Relaxed surfaces of YCu6Au2Pd4 (Immm)

Miller indices refer to the conventional cell with roughly a = 5.0 Å, b = 8.7 Å, c = 8.8 Å. A slab's termination, or an adsorbate's site, needn't be the most stable one. Unless it was free, the lattice is the bulk crystal's, which may come from another functional.

A (001) slab (6 Au, 18 Cu, 12 Pd and 3 Y atoms), relaxed in r2SCAN with the first 13 atoms held:
39
Lattice="4.9859 0 0 0 8.6737 0 0 0 27.131" pbc="T T F"
Y 0 0 12.05
Pd 2.493 1.624 12.05
Au 0 2.969 12.05
Au 0 5.705 12.05
Pd 2.493 7.05 12.05
Pd 2.493 4.337 13.418
Cu 2.493 0 14.111
Cu 1.246 2.168 14.25
Cu 3.739 2.168 14.25
Cu 1.246 6.505 14.25
Cu 3.739 6.505 14.25
Cu 0 4.337 14.388
Pd 0 0 15.081
Au 2.493 1.386 7.671
Pd 0 2.771 7.67
Pd 0 5.903 7.67
Au 2.493 7.288 7.671
Y 2.493 4.337 7.923
Pd 0 0 8.778
Cu 0 4.337 9.738
Cu 1.232 2.141 9.842
Cu 3.754 2.141 9.842
Cu 1.232 6.533 9.842
Cu 3.754 6.533 9.842
Cu 2.493 0 9.973
Pd 2.493 4.337 10.721
Au 2.493 1.369 16.429
Y 2.493 4.337 16.404
Au 2.493 7.305 16.429
Pd 0 2.712 16.467
Pd 0 5.962 16.467
Pd 0 0 17.821
Cu 0 4.337 18.556
Cu 2.493 0 18.681
Cu 1.248 2.156 18.665
Cu 3.738 2.156 18.665
Cu 1.248 6.518 18.665
Cu 3.738 6.518 18.665
Pd 2.493 4.337 19.165

A (011) slab (4 Au, 12 Cu, 8 Pd and 2 Y atoms), relaxed in r2SCAN with the first 10 atoms held:
26
Lattice="4.9859 0 0 2.4929 6.178 0 0 0 26.6939" pbc="T T F"
Pd 4.986 5.038 11.895
Cu 2.493 1.468 12.186
Pd 4.986 2.159 12.867
Au 2.493 4.094 12.853
Cu 1.246 0.045 13.827
Cu 3.739 0.045 13.827
Au 2.493 2.173 14.802
Pd 4.986 4.108 14.788
Cu 2.493 4.799 15.469
Pd 4.986 1.229 15.76
Cu 3.688 6.087 7.833
Cu 6.284 6.087 7.833
Au 4.986 2.16 8.529
Pd 2.493 3.916 8.657
Cu 4.986 4.665 9.279
Pd 2.493 1.148 9.594
Y 0 0 10.683
Cu 3.748 3.074 10.749
Cu 6.224 3.074 10.749
Cu 3.747 3.202 16.888
Cu 6.225 3.202 16.888
Y 2.493 0.069 16.968
Pd 2.493 5.154 18.103
Cu 4.986 1.512 18.356
Pd 2.493 2.393 18.908
Au 4.986 4.015 19.039

A (010) slab (6 Au, 18 Cu, 12 Pd and 3 Y atoms), relaxed in r2SCAN with the first 13 atoms held:
39
Lattice="4.9859 0 0 0 8.7997 0 0 0 26.9426" pbc="T T F"
Au 2.493 4.4 11.987
Pd 2.493 0 12.242
Cu 1.246 2.2 12.787
Cu 3.739 2.2 12.787
Cu 1.246 6.6 12.787
Cu 3.739 6.6 12.787
Pd 0 4.4 13.332
Au 0 0 13.588
Pd 2.493 1.369 14.956
Cu 0 2.338 14.956
Y 2.493 4.4 14.956
Cu 0 6.461 14.956
Pd 2.493 7.431 14.956
Au 0 0 7.726
Pd 0 4.4 8.198
Cu 1.232 2.163 8.487
Cu 3.754 2.163 8.487
Cu 1.232 6.636 8.487
Cu 3.754 6.636 8.487
Pd 2.493 0 9.05
Au 2.493 4.4 9.123
Y 0 0 10.611
Cu 2.493 2.093 10.62
Cu 2.493 6.707 10.62
Pd 0 3.032 10.67
Pd 0 5.768 10.67
Au 0 0 16.312
Pd 0 4.4 16.568
Cu 1.267 2.215 17.104
Cu 3.719 2.215 17.104
Cu 1.267 6.584 17.104
Cu 3.719 6.584 17.104
Pd 2.493 0 17.695
Au 2.493 4.4 18.242
Y 0 0 19.195
Pd 0 2.964 19.157
Pd 0 5.835 19.157
Cu 2.493 2.031 19.27
Cu 2.493 6.769 19.27

A (110) slab (6 Au, 18 Cu, 12 Pd and 3 Y atoms), relaxed in r2SCAN with the first 13 atoms held:
39
Lattice="6.662 0 0 0.8503 6.6075 0 0 0 26.9156" pbc="T T F"
Y 0 0 11.973
Cu 3.331 0 11.973
Pd 4.66 2.276 11.973
Cu 0.425 3.304 11.973
Pd 2.852 4.331 11.973
Pd 5.522 4.857 13.325
Au 1.933 1.7 13.452
Cu 4.368 0.727 14.134
Cu 6.154 2.483 14.134
Cu 1.279 4.239 14.134
Cu 3.248 5.787 14.134
Au 3.714 3.267 14.816
Pd 0.124 0.109 14.943
Cu 5.155 1.594 7.625
Cu 2.239 4.91 7.625
Pd 6.505 3.836 7.813
Pd 4.635 5.962 7.813
Y 1.765 1.552 7.859
Au 3.822 3.361 8.888
Pd 7.295 6.417 8.852
Cu 4.262 0.83 9.817
Cu 6.231 2.293 9.836
Cu 1.367 4.121 9.817
Cu 3.069 5.888 9.836
Au 5.52 4.855 10.513
Pd 2.052 1.805 10.644
Pd 2.801 0.643 16.25
Cu 5.225 1.673 16.302
Pd 0.996 2.696 16.25
Cu 2.327 4.969 16.302
Y 5.667 4.984 16.253
Pd 3.769 3.315 17.709
Au 0.042 0.037 17.876
Cu 4.311 0.828 18.436
Cu 6.146 2.553 18.422
Cu 1.371 4.17 18.436
Cu 3.316 5.77 18.422
Au 1.942 1.708 18.859
Pd 5.641 4.961 18.987

A (101) slab (6 Au, 18 Cu, 12 Pd and 3 Y atoms), relaxed in r2SCAN with the first 13 atoms held:
39
Lattice="6.662 0 0 -1.0155 6.5841 0 0 0 27.1611" pbc="T T F"
Cu 4.368 1.968 11.988
Pd 0.987 4.867 12.33
Cu 2.398 0.8 13.004
Pd 0.124 2.032 13.004
Cu 5.221 4.092 13.004
Pd 3.657 6.152 13.004
Pd 2.794 3.317 13.679
Cu -0.587 6.217 14.02
Cu 1.465 1.6 15.173
Y 4.796 1.6 15.173
Au 0.067 3.854 15.173
Cu 4.289 4.892 15.173
Au 1.848 5.931 15.173
Cu 6.274 0.333 7.973
Pd 2.782 3.328 8.35
Pd 2.039 0.545 8.655
Cu 0.378 2.511 8.674
Pd 5.419 4.486 8.655
Cu 3.223 5.827 8.674
Pd 4.651 1.724 9.373
Cu 1.166 4.714 9.667
Cu 3.313 0.012 10.831
Au 1.918 2.269 10.85
Cu 6.14 3.308 10.831
Au 3.697 4.343 10.85
Y -0.984 6.557 10.814
Cu 2.484 3.583 16.309
Pd -0.881 6.469 16.628
Cu 0.534 2.399 17.343
Cu 3.357 5.69 17.343
Pd 2.865 1.197 17.355
Pd 4.9 3.57 17.355
Pd 0.889 4.951 18.09
Cu 5.26 1.203 18.445
Y 2.822 3.293 19.278
Au 1.066 0.918 19.466
Cu -0.348 3.168 19.517
Au 4.902 5.391 19.466
Cu 2.462 6.445 19.517

A (013) slab (16 Au, 48 Cu, 32 Pd and 8 Y atoms), relaxed in r2SCAN:
104
Lattice="4.9859 0 0 0 27.4689 0 0 0 26.4146" pbc="T T F"
Cu 1.235 27.286 7.738
Cu 3.751 27.286 7.738
Au 2.493 5.638 8.159
Au 0 19.322 8.162
Cu 2.493 25.264 8.319
Cu 0 11.547 8.394
Pd 0 4.271 8.554
Pd 2.493 17.978 8.558
Pd 0 7.198 8.969
Pd 2.493 20.882 8.955
Cu 1.277 23.194 9.017
Cu 3.709 23.194 9.017
Cu 1.219 9.516 9.07
Cu 3.766 9.516 9.07
Pd 0 25.464 9.119
Y 2.493 2.825 9.191
Pd 2.493 11.784 9.252
Y 0 16.537 9.263
Pd 0 1.295 9.423
Pd 2.493 14.852 9.504
Au 0 13.646 9.832
Cu 2.493 7.585 9.865
Cu 0 21.278 9.861
Au 2.493 27.407 9.982
Cu 1.245 5.484 10.46
Cu 3.741 5.484 10.46
Cu 1.249 19.181 10.469
Cu 3.737 19.181 10.469
Au 0 11.094 10.929
Au 2.493 24.771 10.866
Cu 0 3.389 10.996
Cu 2.493 17.065 10.98
Pd 2.493 9.727 11.33
Pd 0 23.467 11.26
Pd 0 26.496 11.657
Cu 1.233 1.353 11.769
Cu 3.752 1.353 11.769
Y 0 8.228 11.805
Pd 2.493 12.742 11.756
Cu 1.247 15.044 11.756
Cu 3.739 15.044 11.756
Y 2.493 21.933 11.77
Pd 2.493 3.673 11.921
Pd 0 17.377 11.934
Pd 2.493 6.696 12.377
Pd 0 20.4 12.384
Cu 2.493 26.815 12.603
Cu 0 13.084 12.662
Au 0 5.419 12.804
Au 2.493 19.15 12.81
Cu 1.243 10.968 13.241
Cu 3.743 10.968 13.241
Cu 1.243 24.717 13.173
Cu 3.743 24.717 13.173
Au 0 2.798 13.61
Au 2.493 16.536 13.604
Cu 2.493 8.871 13.812
Cu 0 22.602 13.753
Pd 2.493 1.521 14.038
Pd 0 15.286 14.031
Pd 2.493 4.544 14.494
Pd 0 18.309 14.48
Cu 1.233 6.863 14.646
Cu 3.752 6.863 14.646
Y 2.493 13.752 14.644
Y 0 27.457 14.609
Cu 1.247 20.642 14.659
Cu 3.739 20.642 14.659
Pd 2.493 22.943 14.658
Pd 0 9.19 14.757
Pd 2.493 25.959 15.085
Pd 0 12.219 15.155
Cu 0 4.828 15.418
Cu 2.493 18.621 15.434
Au 2.493 10.914 15.548
Au 0 24.591 15.485
Cu 1.249 16.505 15.945
Cu 3.737 16.505 15.945
Cu 1.245 2.733 15.954
Cu 3.741 2.733 15.954
Au 2.493 8.278 16.432
Cu 2.493 0.632 16.55
Cu 0 14.408 16.553
Au 0 22.04 16.582
Pd 2.493 20.833 16.911
Pd 0 6.922 16.991
Y 2.493 5.392 17.224
Y 0 19.149 17.152
Pd 2.493 23.901 17.162
Pd 0 10.222 17.296
Cu 1.219 26.17 17.345
Cu 3.766 26.17 17.345
Pd 0 1.019 17.445
Cu 1.277 12.491 17.398
Cu 3.709 12.491 17.398
Pd 2.493 14.804 17.46
Pd 0 3.945 17.861
Pd 2.493 17.708 17.856
Cu 0 24.139 18.021
Cu 2.493 10.422 18.096
Au 2.493 2.579 18.256
Au 0 16.363 18.253
Cu 1.235 8.399 18.676
Cu 3.751 8.399 18.676

A (031) slab (8 Au, 24 Cu, 16 Pd and 4 Y atoms), relaxed in r2SCAN with the first 20 atoms held:
52
Lattice="4.9859 0 0 2.4929 13.8937 0 0 0 26.029" pbc="T T F"
Pd 2.493 2.654 10.993
Cu 4.986 3.575 11.296
Au 4.986 0.927 11.865
Y 2.493 5.534 11.939
Cu 3.739 12.481 11.939
Cu 6.232 12.481 11.939
Au 4.986 10.141 12.013
Cu 4.986 7.492 12.583
Pd 2.493 8.414 12.885
Pd 2.493 0.507 13.144
Cu 1.246 2.767 13.313
Cu 3.739 2.767 13.313
Pd 4.986 5.027 13.482
Pd 2.493 11.014 13.74
Cu 4.986 11.935 14.043
Au 4.986 9.287 14.612
Y 0 0 14.686
Cu 1.246 6.947 14.686
Cu 3.739 6.947 14.686
Au 2.493 4.607 14.76
Pd 2.493 11.471 7.877
Cu 3.75 13.73 7.908
Cu 6.221 13.73 7.908
Pd 2.494 2.068 8.247
Pd 4.985 8.136 8.435
Cu 2.492 9.038 8.546
Au 2.494 6.479 9.009
Au 4.987 1.852 9.155
Cu 1.271 4.164 9.209
Cu 3.715 4.164 9.209
Y 4.985 11.055 9.183
Cu 2.493 13.055 9.879
Pd 2.493 0.033 10.195
Pd 4.986 6.034 10.407
Cu 3.723 8.284 10.6
Cu 6.248 8.284 10.6
Pd 2.492 10.554 10.727
Cu 2.493 1.969 15.324
Pd 4.986 2.945 15.628
Pd 2.493 8.82 15.962
Cu 3.721 11.13 16.021
Cu 6.251 11.13 16.02
Pd 4.986 13.393 16.212
Pd 4.986 5.571 16.495
Cu 2.493 6.328 16.812
Au 2.492 3.708 17.331
Cu 1.213 1.403 17.361
Cu 3.772 1.403 17.362
Y 4.987 8.387 17.359
Au 2.491 12.969 17.607
Cu 2.493 10.368 18.034
Pd 4.987 11.206 18.183

A (001) slab (4 Au, 12 Cu, 8 Pd and 2 Y atoms), relaxed in RPBE with the first 13 atoms held:
26
Lattice="5.0899 0 0 0 8.8537 0 0 0 22.8902" pbc="T T F"
Au 2.545 1.417 6.421
Pd 0 2.821 6.415
Pd 0 6.033 6.415
Au 2.545 7.437 6.421
Y 2.545 4.427 6.689
Pd 0 0 7.559
Cu 0 4.427 8.498
Cu 1.272 2.213 8.647
Cu 3.817 2.213 8.647
Cu 1.272 6.64 8.647
Cu 3.817 6.64 8.647
Cu 2.545 0 8.796
Pd 2.545 4.427 9.496
Y 0 0 10.82
Pd 2.545 1.658 10.899
Au 0 3.03 10.875
Au 0 5.824 10.875
Pd 2.545 7.195 10.899
Pd 2.545 4.427 12.317
Cu 2.545 0 13.02
Cu 1.27 2.218 13.147
Cu 3.82 2.218 13.147
Cu 1.27 6.636 13.147
Cu 3.82 6.636 13.147
Cu 0 4.427 13.181
Pd 0 0 13.648

A (001) slab (4 Au, 12 Cu, 8 Pd and 2 Y atoms), relaxed in RPBE with the first 13 atoms held:
26
Lattice="5.0899 0 0 0 8.8537 0 0 0 22.8902" pbc="T T F"
Pd 0 0 6.693
Cu 1.272 2.217 7.233
Cu 3.818 2.217 7.233
Cu 0 4.427 7.192
Cu 1.272 6.637 7.233
Cu 3.818 6.637 7.233
Cu 2.545 0 7.359
Pd 2.545 4.427 8.07
Y 0 0 9.496
Pd 2.545 1.66 9.496
Au 0 3.03 9.496
Au 0 5.824 9.496
Pd 2.545 7.194 9.496
Pd 2.545 4.427 10.82
Cu 2.545 0 11.612
Cu 1.259 2.185 11.747
Cu 3.831 2.185 11.747
Cu 1.259 6.669 11.747
Cu 3.831 6.669 11.747
Cu 0 4.427 11.844
Pd 0 0 12.858
Y 2.545 4.427 13.651
Au 2.545 1.423 13.977
Pd 0 2.852 13.966
Pd 0 6.001 13.966
Au 2.545 7.431 13.977

A (001) slab with O added as an adsorbate (4 Au, 12 Cu, 1 O, 8 Pd and 2 Y atoms), relaxed in RPBE with the first 13 atoms held:
27
Lattice="5.0899 0 0 0 8.8537 0 0 0 22.8902" pbc="T T F"
Pd 0 0 6.693
Cu 1.272 2.217 7.233
Cu 3.818 2.217 7.233
Cu 0 4.427 7.192
Cu 1.272 6.637 7.233
Cu 3.818 6.637 7.233
Cu 2.545 0 7.359
Pd 2.545 4.427 8.07
Y 0 0 9.496
Pd 2.545 1.66 9.496
Au 0 3.03 9.496
Au 0 5.824 9.496
Pd 2.545 7.194 9.496
Pd 2.525 4.427 10.851
Cu 2.53 0 11.574
Cu 1.25 2.184 11.74
Cu 3.825 2.202 11.735
Cu 1.25 6.67 11.74
Cu 3.825 6.652 11.735
Cu 5.088 4.427 11.877
Pd 5.059 0 12.833
Au 2.586 1.386 13.924
Y 2.56 4.427 13.943
Au 2.586 7.468 13.924
Pd 5.077 2.685 13.997
Pd 5.077 6.168 13.997
O 0.79 4.427 15.002

A (001) slab with O added as an adsorbate (4 Au, 12 Cu, 1 O, 8 Pd and 2 Y atoms), relaxed in RPBE with the first 13 atoms held:
27
Lattice="5.0899 0 0 0 8.8537 0 0 0 22.8902" pbc="T T F"
Pd 0 0 6.693
Cu 1.272 2.217 7.233
Cu 3.818 2.217 7.233
Cu 0 4.427 7.192
Cu 1.272 6.637 7.233
Cu 3.818 6.637 7.233
Cu 2.545 0 7.359
Pd 2.545 4.427 8.07
Y 0 0 9.496
Pd 2.545 1.66 9.496
Au 0 3.03 9.496
Au 0 5.824 9.496
Pd 2.545 7.194 9.496
Pd 2.533 4.399 10.828
Cu 2.55 8.836 11.603
Cu 1.243 2.164 11.733
Cu 3.822 2.198 11.732
Cu 1.267 6.637 11.734
Cu 3.824 6.629 11.731
Cu 0.003 4.413 11.893
Pd 5.055 8.832 12.77
Au 2.641 1.313 13.921
Y 2.591 4.385 13.874
Pd 5.084 2.746 13.988
Pd 0.013 6.122 13.952
Au 2.549 7.405 13.959
O 1.743 3.019 15.151

A (001) slab with CO added as an adsorbate (4 Au, 1 C, 12 Cu, 1 O, 8 Pd and 2 Y atoms), relaxed in RPBE with the first 13 atoms held:
28
Lattice="5.0899 0 0 0 8.8537 0 0 0 22.8902" pbc="T T F"
Pd 0 0 6.693
Cu 1.272 2.217 7.233
Cu 3.818 2.217 7.233
Cu 0 4.427 7.192
Cu 1.272 6.637 7.233
Cu 3.818 6.637 7.233
Cu 2.545 0 7.359
Pd 2.545 4.427 8.07
Y 0 0 9.496
Pd 2.545 1.66 9.496
Au 0 3.03 9.496
Au 0 5.824 9.496
Pd 2.545 7.194 9.496
Pd 2.545 4.427 10.813
Cu 2.545 0 11.611
Cu 1.251 2.183 11.763
Cu 3.839 2.183 11.763
Cu 0 4.427 11.808
Cu 1.251 6.671 11.763
Cu 3.839 6.67 11.763
Pd 0 0 12.881
Y 2.545 4.427 13.599
Au 2.545 1.427 13.978
Au 2.545 7.427 13.978
Pd 0 2.924 14.1
Pd 0 5.93 14.1
C 5.088 4.427 15.508
O 5.087 4.427 16.687

A (001) slab with CO added as an adsorbate (4 Au, 1 C, 12 Cu, 1 O, 8 Pd and 2 Y atoms), relaxed in RPBE with the first 13 atoms held:
28
Lattice="5.0899 0 0 0 8.8537 0 0 0 22.8902" pbc="T T F"
Pd 0 0 6.693
Cu 1.272 2.217 7.233
Cu 3.818 2.217 7.233
Cu 0 4.427 7.192
Cu 1.272 6.637 7.233
Cu 3.818 6.637 7.233
Cu 2.545 0 7.359
Pd 2.545 4.427 8.07
Y 0 0 9.496
Pd 2.545 1.66 9.496
Au 0 3.03 9.496
Au 0 5.824 9.496
Pd 2.545 7.194 9.496
Pd 2.545 4.417 10.817
Cu 2.545 0.003 11.599
Cu 1.261 6.661 11.739
Cu 3.829 6.661 11.739
Cu 1.247 2.196 11.764
Cu 3.843 2.196 11.764
Cu 0 4.416 11.858
Pd 0 8.842 12.831
Y 2.545 4.424 13.64
Au 2.545 1.381 13.942
Pd 0 6.053 13.957
Au 2.545 7.409 13.977
Pd 0 2.835 14.121
C 0 3.161 16.011
O 0 3.325 17.157
